Relaxed structures from a DFT study of the Σ29 (423)[11-2] symmetric tilt grain boundary in rock-salt TiN

They can include metastable forms and reference structures, such as a clean host or a free molecule. Learned potentials proposed many of the starting structures, and made any amorphous part.

The cleaved cell (62 N and 62 Ti atoms), relaxed in r2SCAN:
124
Lattice="5.1833 0 0 1.7278 9.3044 0 0 0 38.3541" pbc="T T F"
N 2.995 0.667 6.363
Ti 3.924 8.35 7.157
Ti 4.561 0.516 7.437
N 5.633 5.027 7.51
Ti 2.152 1.809 7.703
N 3.063 6.642 7.796
Ti 4.844 3.456 8.19
N 5.55 8.07 8.167
Ti 2.123 4.99 8.446
N 1.25 0.174 8.492
Ti 4.768 6.219 8.791
N 3.828 1.617 8.897
N 1.276 3.05 9.277
Ti 2.102 7.725 9.289
N 3.877 4.491 9.645
Ti 4.677 9.155 9.768
Ti 0.4 1.266 10.067
N 1.292 5.941 10.065
Ti 2.99 2.75 10.457
N 3.861 7.387 10.502
Ti 5.615 4.189 10.875
N 6.449 8.836 10.896
Ti 3.032 5.618 11.237
N 2.118 0.986 11.291
N 4.721 2.421 11.647
Ti 5.608 7.067 11.657
N 2.15 3.867 12.044
Ti 2.981 8.51 12.093
Ti 3.862 0.652 12.449
N 4.734 5.307 12.444
Ti 1.266 2.106 12.831
N 2.128 6.748 12.838
Ti 3.854 3.545 13.22
N 4.725 8.186 13.235
N 0.401 0.326 13.614
Ti 1.28 4.984 13.601
N 2.993 1.779 14.011
Ti 3.848 6.417 14.023
N 5.602 3.22 14.39
Ti 6.429 7.88 14.451
Ti 2.107 0.011 14.805
N 3 4.672 14.792
Ti 4.751 1.446 15.158
N 5.583 6.114 15.204
Ti 2.166 2.951 15.618
N 2.985 7.555 15.603
Ti 4.729 4.307 15.957
N 5.586 8.969 15.961
N 1.234 1.165 16.394
Ti 2.172 5.785 16.427
N 3.868 2.607 16.792
Ti 4.681 7.246 16.826
N 1.304 4.022 17.204
Ti 2.062 8.577 17.224
Ti 3.022 0.827 17.34
N 3.878 5.432 17.377
Ti 5.522 2.247 17.872
N 6.382 6.938 17.991
N 4.669 0.565 18.564
Ti 2.975 3.946 18.645
Ti 5.546 5.231 18.566
N 3.829 8.549 18.64
N 3.93 5.539 19.797
Ti 3.095 0.984 19.858
N 1.361 4.187 20.019
Ti 2.259 8.994 19.993
Ti 4.635 7.391 20.274
N 3.861 2.715 20.396
N 1.349 1.241 20.865
Ti 2.286 5.848 20.89
Ti 4.793 4.337 21.14
N 5.677 9.047 21.168
Ti 2.13 3.011 21.539
N 3.054 7.667 21.524
Ti 4.813 1.566 21.981
N 5.659 6.216 21.963
Ti 2.229 0.061 22.398
N 3.063 4.759 22.358
Ti 6.53 7.993 22.71
N 5.652 3.324 22.785
Ti 3.975 6.531 23.141
N 3.059 1.87 23.173
N 0.48 0.426 23.556
Ti 1.328 5.082 23.556
Ti 3.914 3.661 23.909
N 4.82 8.284 23.952
N 2.204 6.845 24.317
Ti 1.326 2.179 24.351
Ti 3.93 0.737 24.744
N 4.786 5.402 24.738
N 2.203 3.956 25.105
Ti 3.071 8.605 25.115
N 4.795 2.507 25.501
Ti 5.652 7.168 25.49
N 2.201 1.064 25.916
Ti 3.063 5.715 25.917
Ti 5.661 4.274 26.273
N 6.523 8.922 26.309
Ti 3.1 2.844 26.646
N 3.936 7.49 26.706
N 1.331 6.062 27.046
Ti 0.473 1.37 27.117
N 3.928 4.603 27.468
Ti 4.808 9.282 27.498
N 1.337 3.149 27.844
Ti 2.162 7.816 27.909
N 3.946 1.692 28.278
Ti 4.84 6.339 28.266
Ti 2.158 4.957 28.612
N 1.348 0.26 28.696
Ti 4.715 3.439 29.054
N 5.661 8.122 29.099
Ti 2.196 2.11 29.348
N 3.052 6.688 29.455
N 5.638 5.229 29.846
Ti 4.969 0.636 29.97
N 3.029 3.798 30.18
Ti 3.871 8.414 30.173
N 0.534 2.395 30.55
Ti 1.439 7.048 30.822
Ti 3.787 5.509 30.893
Ti 1.397 4.115 31.171
N 2.281 8.709 31.231
N 2.227 5.684 31.991
